Relaxed structures from a DFT study of self-trapped holes (a peroxide at charge +2) in amorphous In-Ga-Zn oxide (In:Ga:Zn = 1:3:2)

They can include metastable forms and reference structures, such as a clean host or a free molecule. Learned potentials proposed many of the starting structures, and made any amorphous part.

A periodic cell (Ga36In12O96Zn24, charge +2), relaxed in r2SCAN:
168
Lattice="12.9185 0 0 0 12.9185 0 0 0 12.9185" pbc="T T T"
O 2.495 2.26 0.067
O 10.782 11.845 0.16
Ga 10.255 4.872 0.332
Zn 4.845 8.866 0.339
O 2.101 5.159 0.39
O 6.657 3.115 0.632
Zn 6.512 1.272 0.661
O 4.736 10.838 0.661
O 7.146 12.324 0.673
Zn 7.285 6.36 0.819
Ga 11.043 1.762 0.919
O 1.31 7.887 0.928
In 2.689 11.273 1.143
O 11.28 3.598 1.246
O 0.608 10.775 1.199
O 11.452 7.992 1.277
O 8.747 9.841 1.28
In 9.062 12.042 1.323
Ga 12.124 11.932 1.398
O 12.55 0.793 1.456
O 9.048 5.713 1.453
Zn 1.458 1.531 1.632
O 5.564 5.544 1.554
Ga 5.75 11.976 1.896
O 9.69 1.094 1.963
Ga 5.669 3.807 2.039
O 6.874 7.927 1.986
Ga 0.015 7.287 2.083
O 5.414 8.194 2.171
Zn 10.382 9.235 2.238
O 2.556 0.071 2.308
In 2.233 4.695 2.408
O 5.93 0.833 2.571
O 0.972 3.093 2.679
O 3.97 3.403 2.744
Ga 12.258 3.92 2.821
O 0.149 5.613 2.778
Zn 7.579 9.477 2.914
O 2.669 10.063 2.879
O 11.429 10.829 2.851
Ga 5.032 6.551 2.986
Zn 9.185 6.355 3.225
O 5.994 10.763 3.221
Zn 0.596 10.301 3.347
O 3.214 6.308 3.392
O 8.686 11.508 3.379
O 6.745 3.612 3.533
Zn 2.567 8.2 3.453
O 0.535 8.323 3.56
O 9.665 8.15 3.699
Zn 9.988 1.725 3.851
Ga 6.697 1.779 3.974
O 11.033 3.448 4.106
Zn 4.249 10.322 4.129
Ga 2.394 12.685 4.123
Ga 10.316 11.543 4.206
Ga 3.715 2.596 4.408
O 6.158 6.413 4.401
O 11.08 0.205 4.588
O 0.785 11.851 4.573
Zn 7.216 11.347 4.656
O 2.325 1.449 4.835
O 8.288 1.498 4.759
O 8.867 5.288 4.79
O 3.945 8.592 4.906
O 3.899 12.013 4.864
Ga 7.059 4.87 4.957
O 7.429 9.28 4.972
Zn 12.871 7.357 5.121
O 5.286 1.905 5.205
Ga 9.198 8.82 5.354
Ga 10.503 4.642 5.466
Zn 3.147 5.664 5.504
O 2.983 3.828 5.55
Ga 12.568 12.866 5.636
O 10.026 10.469 5.667
O 11.747 5.962 5.827
In 5.836 8.085 5.847
O 1.54 6.648 6.136
O 6.688 12.296 6.15
Zn 4.728 0.107 6.216
O 12.582 8.875 6.362
O 12.741 1.493 6.537
O 6.23 4.303 6.461
Zn 8.029 0.828 6.557
In 1.801 2.39 6.722
O 4.272 6.681 6.714
In 2.807 8.171 6.826
O 9.549 7.883 6.862
O 2.317 10.196 6.958
Ga 5.445 2.755 7.12
O 10.347 3.821 7.091
O 6.978 6.921 7.142
O 9.758 0.31 7.189
Zn 0.277 5.481 7.194
O 3.87 1.621 7.322
O 5.457 9.647 7.342
Ga 0.545 10.158 7.33
O 12.455 11.744 7.299
Ga 6.393 11.214 7.647
In 10.145 11.264 7.642
In 10.87 1.939 7.723
O 6.847 1.731 7.839
In 11.44 7.916 7.801
O 0.788 3.81 7.856
In 5.532 5.751 8.073
Ga 8.327 7.486 8.191
O 4.838 12.22 8.157
O 8.073 11.06 8.345
O 4.85 3.857 8.6
Zn 10.547 5.009 8.64
In 3.817 10.378 8.623
O 1.649 1.404 8.74
O 12.192 6.28 8.736
Zn 0.237 0.037 8.768
Ga 3.401 0.609 8.85
O 10.622 9.552 8.754
O 3.021 8.427 8.949
O 0.297 9.394 9.087
O 9.117 6.122 9.17
O 12.029 1.512 9.423
O 9.307 2.21 9.444
Ga 0.409 2.902 9.437
O 2.538 11.898 9.405
Ga 7.566 1.668 9.528
O 7.776 8.383 9.7
O 5.425 6.86 9.865
O 11.543 3.992 9.99
O 10.306 11.734 9.997
Ga 1.599 8.456 10.078
Ga 11.698 10.2 10.112
Ga 8.488 11.546 10.077
Ga 4.856 3.159 10.264
Ga 6.049 8.562 10.306
O 5.231 10.24 10.302
O 7.322 0.05 10.392
O 3.94 1.546 10.381
O 12.797 11.767 10.511
O 6.67 2.886 10.662
Zn 12.719 5.525 10.664
Ga 10.379 2.827 10.787
O 1.114 3.909 10.805
Zn 8.275 6.688 10.791
Ga 1.651 11.441 10.933
O 1.194 6.939 11.034
Zn 11.253 12.799 11.321
O 4.141 4.281 11.503
O 1.864 9.707 11.481
Zn 5.002 6.068 11.595
O 11.813 9.106 11.615
O 7.918 10.711 11.579
In 5.994 11.698 11.685
O 7.008 5.64 11.932
O 10.923 1.602 12.027
O 9.272 3.844 12.015
Ga 7.422 3.857 12.038
Ga 3.427 0.976 12.1
Ga 2.409 3.843 12.055
O 11.414 5.924 12.237
O 9.157 7.742 12.202
O 6.44 8.482 12.199
O 2.333 12.425 12.3
Ga 10.959 7.687 12.414
O 3.902 7.399 12.473
O 5.056 0.419 12.617
Ga 2.188 6.871 12.602
Ga 8.111 9.198 12.565
Zn 0.423 9.335 12.816

A periodic cell (Ga36In12O96Zn24, charge +2), relaxed in HSE06:
168
Lattice="12.9185 0 0 0 12.9185 0 0 0 12.9185" pbc="T T T"
O 2.506 2.254 0.045
O 10.776 11.851 0.187
Ga 10.253 4.869 0.333
Zn 4.845 8.867 0.331
O 2.118 5.155 0.382
O 6.641 3.107 0.633
Zn 6.479 1.259 0.666
O 4.721 10.847 0.684
O 7.148 12.313 0.674
Zn 7.284 6.344 0.832
Ga 11.042 1.759 0.913
O 1.295 7.877 0.909
O 11.276 3.594 1.245
O 0.612 10.787 1.198
In 2.687 11.291 1.16
O 11.45 7.99 1.283
O 8.745 9.845 1.276
In 9.056 12.042 1.337
O 12.548 0.793 1.448
Ga 12.125 11.934 1.411
O 9.058 5.719 1.456
Zn 1.456 1.538 1.616
O 5.574 5.537 1.577
Ga 5.77 11.945 1.9
O 9.699 1.083 1.958
Ga 5.667 3.803 2.045
O 6.849 7.934 1.976
Ga 0.018 7.289 2.08
O 5.421 8.171 2.155
Zn 10.38 9.238 2.236
O 2.541 0.076 2.317
In 2.235 4.7 2.394
O 5.935 0.805 2.573
O 0.981 3.105 2.666
O 0.153 5.608 2.749
O 3.969 3.411 2.753
Ga 12.265 3.919 2.811
Zn 7.594 9.452 2.927
O 2.665 10.062 2.878
O 11.436 10.826 2.858
Ga 5.03 6.547 2.995
Zn 9.188 6.355 3.234
O 6.002 10.745 3.231
Zn 0.609 10.301 3.347
O 3.214 6.303 3.389
O 8.699 11.493 3.381
O 6.741 3.604 3.535
Zn 2.568 8.2 3.477
O 0.539 8.314 3.56
O 9.624 8.169 3.699
Zn 9.987 1.712 3.846
Ga 6.69 1.772 3.969
O 11.04 3.44 4.091
Zn 4.239 10.327 4.129
Ga 2.39 12.699 4.131
Ga 10.323 11.529 4.211
Ga 3.713 2.609 4.419
O 6.157 6.413 4.405
O 11.076 0.189 4.601
O 0.786 11.862 4.574
O 8.279 1.486 4.747
Zn 7.224 11.325 4.664
O 2.331 1.459 4.845
O 8.871 5.27 4.785
O 3.949 8.594 4.922
O 3.884 12.015 4.869
Ga 7.059 4.867 4.954
O 7.426 9.271 4.997
Zn 12.88 7.363 5.139
O 5.284 1.908 5.198
Ga 9.193 8.819 5.372
Ga 10.511 4.624 5.456
Zn 3.132 5.667 5.524
O 2.974 3.832 5.558
Ga 12.569 12.866 5.641
O 10.017 10.468 5.677
O 11.764 5.932 5.789
In 5.831 8.085 5.856
Zn 4.734 0.113 6.208
O 1.545 6.67 6.163
O 6.694 12.289 6.151
O 12.566 8.876 6.374
O 12.742 1.492 6.537
O 6.229 4.303 6.455
Zn 8.033 0.827 6.552
In 1.8 2.392 6.722
O 4.272 6.684 6.725
In 2.821 8.173 6.848
O 9.554 7.878 6.874
O 2.308 10.18 6.975
Ga 5.457 2.76 7.126
O 10.358 3.809 7.082
O 6.968 6.924 7.141
O 9.764 0.315 7.204
Zn 0.26 5.48 7.192
O 3.883 1.632 7.322
O 5.454 9.651 7.348
Ga 0.538 10.154 7.335
O 12.461 11.744 7.297
Ga 6.392 11.215 7.648
In 10.14 11.274 7.641
In 10.876 1.94 7.722
O 6.859 1.74 7.841
In 11.435 7.937 7.816
O 0.801 3.814 7.853
In 5.534 5.756 8.07
O 4.835 12.22 8.148
Ga 8.322 7.465 8.19
O 8.074 11.074 8.344
O 4.881 3.866 8.603
Zn 10.523 5.001 8.641
In 3.819 10.388 8.624
O 1.656 1.402 8.72
O 12.157 6.286 8.719
O 10.635 9.578 8.746
Zn 0.234 0.046 8.766
Ga 3.405 0.615 8.84
O 3.025 8.447 8.957
O 0.292 9.386 9.088
O 9.075 6.092 9.169
O 12.038 1.531 9.405
O 9.31 2.217 9.45
Ga 0.416 2.91 9.426
O 2.555 11.903 9.416
Ga 7.573 1.676 9.53
O 7.779 8.382 9.685
O 5.439 6.871 9.853
O 11.534 3.997 9.993
O 10.308 11.729 10.011
Ga 1.6 8.46 10.079
Ga 11.703 10.206 10.116
Ga 8.494 11.55 10.074
Ga 4.861 3.16 10.259
Ga 6.06 8.574 10.296
O 5.245 10.252 10.292
O 7.334 0.055 10.385
O 3.931 1.557 10.368
O 12.803 11.771 10.508
O 6.669 2.881 10.668
Zn 12.709 5.525 10.665
Ga 10.379 2.829 10.791
O 1.109 3.903 10.804
Zn 8.265 6.696 10.796
Ga 1.656 11.446 10.933
O 1.199 6.938 11.023
Zn 11.248 12.783 11.344
O 4.132 4.286 11.48
O 1.855 9.712 11.471
Zn 4.997 6.076 11.575
O 11.809 9.109 11.618
O 7.913 10.713 11.567
In 6.01 11.704 11.667
O 7.006 5.633 11.94
O 10.927 1.602 12.022
Ga 2.411 3.84 12.044
O 9.267 3.833 12.029
Ga 7.417 3.852 12.045
Ga 3.43 0.967 12.081
O 11.396 5.932 12.237
O 9.158 7.762 12.193
O 6.44 8.5 12.187
O 2.342 12.419 12.303
Ga 10.954 7.695 12.422
O 3.894 7.4 12.465
O 5.066 0.41 12.568
Ga 2.185 6.867 12.593
Ga 8.11 9.209 12.562
Zn 0.427 9.343 12.815

A periodic cell (Ga36In12O96Zn24, charge +1, net moment 1 μB), relaxed in r2SCAN:
168
Lattice="12.9185 0 0 0 12.9185 0 0 0 12.9185" pbc="T T T"
O 2.456 2.26 0.048
O 10.727 11.785 0.221
Ga 10.359 4.81 0.253
O 2.095 5.164 0.378
Zn 4.835 8.825 0.486
O 6.678 3.144 0.621
Zn 6.486 1.306 0.65
O 4.736 10.872 0.674
O 7.126 12.363 0.664
Zn 7.444 6.282 0.787
Ga 11.07 1.74 0.891
O 1.27 7.887 0.913
In 2.675 11.285 1.143
O 11.403 3.56 1.17
O 0.594 10.779 1.203
O 11.422 8.079 1.28
O 8.55 9.852 1.415
Ga 12.09 11.899 1.444
In 9.012 12.054 1.387
O 12.552 0.754 1.456
O 9.179 5.514 1.452
O 5.558 5.591 1.46
Zn 1.442 1.548 1.64
O 9.694 1.141 1.934
Ga 5.743 12.013 1.904
Ga 5.659 3.866 2.006
Ga 12.886 7.334 2.093
O 2.564 0.095 2.299
O 7.595 7.4 2.3
Zn 10.212 9.204 2.297
In 2.232 4.73 2.406
O 5.145 8.39 2.364
O 5.929 0.864 2.569
O 0.978 3.118 2.69
O 3.969 3.412 2.706
Ga 12.256 3.945 2.802
O 0.127 5.642 2.756
Zn 6.977 9.131 2.768
Ga 5.104 6.642 2.891
O 2.637 10.107 2.896
O 11.396 10.807 2.879
Zn 9.096 6.446 3.167
O 5.977 10.796 3.229
O 3.248 6.316 3.358
Zn 2.636 8.211 3.395
Zn 0.586 10.296 3.367
O 8.705 11.755 3.431
O 6.71 3.65 3.513
O 0.571 8.331 3.555
Zn 9.982 1.75 3.823
O 10.027 8.042 3.836
Ga 6.708 1.817 3.96
O 11.019 3.503 4.084
Zn 4.227 10.318 4.135
Ga 2.401 12.7 4.112
Ga 10.322 11.584 4.222
Ga 3.733 2.622 4.384
O 5.994 6.364 4.458
O 11.105 0.246 4.586
Zn 7.303 11.21 4.622
O 0.79 11.871 4.567
O 2.342 1.47 4.816
O 8.297 1.633 4.781
O 8.82 5.342 4.771
O 7.408 9.156 4.84
O 3.897 12.022 4.861
Ga 7.026 4.888 4.956
O 3.885 8.623 4.979
Zn 12.835 7.379 5.085
O 5.295 1.91 5.198
Ga 9.193 8.784 5.278
Ga 10.454 4.706 5.434
Zn 3.197 5.708 5.425
O 3.014 3.857 5.533
O 9.926 10.486 5.645
Ga 12.585 12.886 5.635
O 11.692 6.029 5.877
In 5.784 8.054 5.866
O 1.526 6.638 6.076
O 6.729 12.244 6.088
Zn 4.765 0.11 6.193
O 12.586 8.882 6.37
Zn 8.025 0.806 6.507
O 12.752 1.522 6.522
O 6.239 4.305 6.485
In 1.826 2.409 6.698
O 4.222 6.681 6.767
In 2.741 8.172 6.822
O 9.462 7.946 6.865
O 2.301 10.215 6.983
Ga 5.456 2.758 7.125
O 10.343 3.853 7.061
O 9.752 0.294 7.169
Zn 0.3 5.504 7.168
O 6.928 6.925 7.197
O 3.872 1.624 7.316
O 5.48 9.65 7.328
Ga 0.527 10.17 7.349
O 12.439 11.763 7.296
In 10.853 1.952 7.643
Ga 6.41 11.218 7.614
In 10.125 11.241 7.624
In 11.377 7.856 7.713
O 6.841 1.691 7.824
O 0.818 3.832 7.827
In 5.482 5.759 8.121
O 4.86 12.219 8.13
Ga 8.283 7.527 8.215
O 8.073 11.029 8.35
O 4.866 3.841 8.626
Zn 10.559 5.015 8.632
In 3.841 10.374 8.611
O 1.63 1.398 8.728
O 12.219 6.296 8.718
O 10.66 9.532 8.705
Zn 0.186 0.063 8.784
Ga 3.393 0.616 8.84
O 3.035 8.43 8.944
O 0.336 9.438 9.109
O 9.181 6.202 9.164
O 11.996 1.576 9.377
O 9.308 2.192 9.396
Ga 0.418 2.933 9.401
O 2.584 11.901 9.424
Ga 7.575 1.629 9.509
O 7.739 8.38 9.756
O 11.56 4.012 9.982
O 5.411 6.832 9.95
O 10.289 11.677 10.016
Ga 1.624 8.475 10.085
Ga 11.712 10.175 10.081
Ga 8.468 11.49 10.093
Ga 4.883 3.146 10.292
O 5.22 10.216 10.34
O 7.324 0.017 10.388
O 3.923 1.556 10.371
Ga 6.019 8.534 10.408
O 12.789 11.782 10.499
Zn 12.741 5.559 10.627
Ga 10.46 2.732 10.709
O 6.699 2.851 10.663
O 1.141 3.93 10.767
Zn 8.321 6.705 10.799
Ga 1.646 11.447 10.921
O 1.222 6.949 11.019
Zn 11.208 12.677 11.4
O 4.168 4.258 11.542
O 1.864 9.721 11.495
O 11.809 9.111 11.6
O 7.897 10.682 11.611
Zn 5.037 6.041 11.709
In 5.974 11.691 11.713
O 7.085 5.608 11.921
O 10.966 1.534 11.997
Ga 2.409 3.849 12.047
Ga 7.503 3.818 12.019
O 9.348 3.775 11.96
Ga 3.402 0.982 12.09
O 11.453 5.957 12.202
O 9.155 7.756 12.254
O 6.432 8.452 12.317
O 2.317 12.429 12.297
Ga 10.964 7.706 12.433
O 3.9 7.41 12.496
O 5.042 0.45 12.595
Ga 2.182 6.882 12.607
Ga 8.098 9.202 12.647
Zn 0.406 9.351 12.817

A periodic cell (Ga36In12O96Zn24, charge +1, net moment 1 μB), relaxed in HSE06:
168
Lattice="12.9185 0 0 0 12.9185 0 0 0 12.9185" pbc="T T T"
O 2.472 2.254 0.027
Ga 10.374 4.783 0.248
O 10.711 11.765 0.248
O 2.121 5.156 0.367
Zn 4.824 8.802 0.493
O 6.666 3.153 0.618
Zn 6.469 1.307 0.652
O 4.717 10.895 0.688
O 7.123 12.353 0.682
Zn 7.481 6.205 0.819
Ga 11.067 1.716 0.882
O 1.28 7.872 0.893
O 11.412 3.529 1.159
O 0.6 10.783 1.175
In 2.668 11.312 1.166
O 11.438 8.072 1.281
O 12.55 0.735 1.438
O 9.241 5.543 1.435
O 8.527 9.779 1.421
Ga 12.093 11.883 1.446
In 8.999 12.032 1.392
O 5.642 5.621 1.53
Zn 1.436 1.549 1.613
O 9.7 1.111 1.927
Ga 5.728 12.018 1.907
Ga 5.672 3.876 2.019
Ga 12.909 7.333 2.088
O 2.558 0.115 2.31
Zn 10.23 9.203 2.299
In 2.222 4.729 2.388
O 7.649 7.436 2.352
O 5 8.387 2.378
O 5.921 0.874 2.561
O 0.987 3.119 2.674
O 3.98 3.448 2.72
O 0.126 5.628 2.716
Ga 12.263 3.93 2.784
Zn 6.872 9.163 2.821
Ga 5.032 6.66 2.913
O 2.606 10.165 2.926
O 11.416 10.799 2.888
Zn 9.219 6.39 3.19
O 5.93 10.846 3.267
O 3.219 6.288 3.389
Zn 2.703 8.251 3.353
Zn 0.593 10.29 3.39
O 8.723 11.699 3.417
O 6.724 3.652 3.516
O 0.601 8.314 3.548
Zn 9.979 1.73 3.814
O 10.013 8.057 3.843
Ga 6.697 1.822 3.957
O 11.031 3.486 4.067
Ga 2.377 12.728 4.12
Zn 4.184 10.361 4.184
Ga 10.332 11.563 4.226
Ga 3.725 2.644 4.393
O 6.109 6.438 4.381
O 11.09 0.228 4.604
Zn 7.304 11.228 4.625
O 0.774 11.894 4.573
O 2.33 1.501 4.816
O 8.285 1.594 4.757
O 8.853 5.305 4.773
Ga 7.045 4.908 4.938
O 7.397 9.184 4.878
O 3.843 12.053 4.913
O 3.896 8.639 4.997
Zn 12.867 7.383 5.098
O 5.289 1.928 5.19
Ga 9.181 8.788 5.287
Ga 10.487 4.67 5.437
Zn 3.139 5.706 5.453
O 3.01 3.856 5.559
Ga 12.572 12.888 5.65
O 9.923 10.484 5.656
O 11.721 5.997 5.84
In 5.79 8.078 5.869
O 1.525 6.664 6.14
O 6.726 12.25 6.102
Zn 4.77 0.132 6.202
O 6.225 4.33 6.446
O 12.569 8.891 6.362
Zn 8.03 0.811 6.506
O 12.745 1.522 6.529
In 1.822 2.408 6.703
O 4.241 6.684 6.738
In 2.773 8.182 6.833
O 9.466 7.937 6.869
O 2.292 10.201 7
Ga 5.467 2.78 7.115
O 10.361 3.83 7.063
O 9.755 0.295 7.188
Zn 0.276 5.499 7.183
O 6.923 6.943 7.185
O 3.885 1.645 7.322
O 5.468 9.663 7.34
Ga 0.52 10.163 7.348
O 12.444 11.76 7.3
Ga 6.404 11.224 7.621
In 10.114 11.245 7.626
In 10.86 1.942 7.659
In 11.377 7.876 7.706
O 6.854 1.72 7.817
O 0.827 3.831 7.831
In 5.487 5.774 8.099
O 4.855 12.226 8.137
Ga 8.281 7.513 8.213
O 8.068 11.039 8.353
O 4.906 3.862 8.618
Zn 10.528 5.003 8.641
In 3.838 10.387 8.618
O 1.637 1.393 8.709
O 12.165 6.3 8.705
O 10.673 9.549 8.69
Zn 0.193 0.058 8.79
Ga 3.398 0.62 8.831
O 3.045 8.445 8.944
O 0.329 9.415 9.099
O 9.118 6.157 9.158
O 12.008 1.576 9.376
O 9.311 2.185 9.401
Ga 0.42 2.93 9.396
O 2.588 11.907 9.433
Ga 7.579 1.629 9.505
O 7.745 8.385 9.746
O 5.432 6.848 9.917
O 11.551 4.001 9.98
O 10.285 11.656 10.03
Ga 1.627 8.471 10.073
Ga 11.716 10.163 10.081
Ga 8.466 11.492 10.094
Ga 4.888 3.148 10.273
O 5.232 10.231 10.335
O 7.328 0.018 10.38
O 3.918 1.569 10.358
Ga 6.026 8.548 10.396
O 12.792 11.768 10.502
Zn 12.728 5.553 10.625
Ga 10.46 2.72 10.712
O 6.697 2.843 10.661
O 1.133 3.918 10.769
Zn 8.307 6.709 10.801
Ga 1.651 11.445 10.926
O 1.228 6.941 10.998
Zn 11.2 12.647 11.417
O 4.161 4.262 11.508
O 1.858 9.716 11.473
O 11.805 9.095 11.596
O 7.895 10.692 11.617
Zn 5.038 6.047 11.658
In 5.98 11.687 11.715
O 7.084 5.598 11.924
O 10.953 1.511 11.991
Ga 2.415 3.843 12.031
Ga 7.502 3.811 12.01
O 9.345 3.754 11.966
Ga 3.413 0.975 12.07
O 11.444 5.95 12.193
O 9.155 7.761 12.245
O 6.422 8.467 12.305
O 2.335 12.424 12.295
Ga 10.959 7.695 12.441
O 3.898 7.391 12.466
O 5.062 0.453 12.553
Ga 2.186 6.87 12.584
Ga 8.09 9.198 12.63
Zn 0.414 9.342 12.805
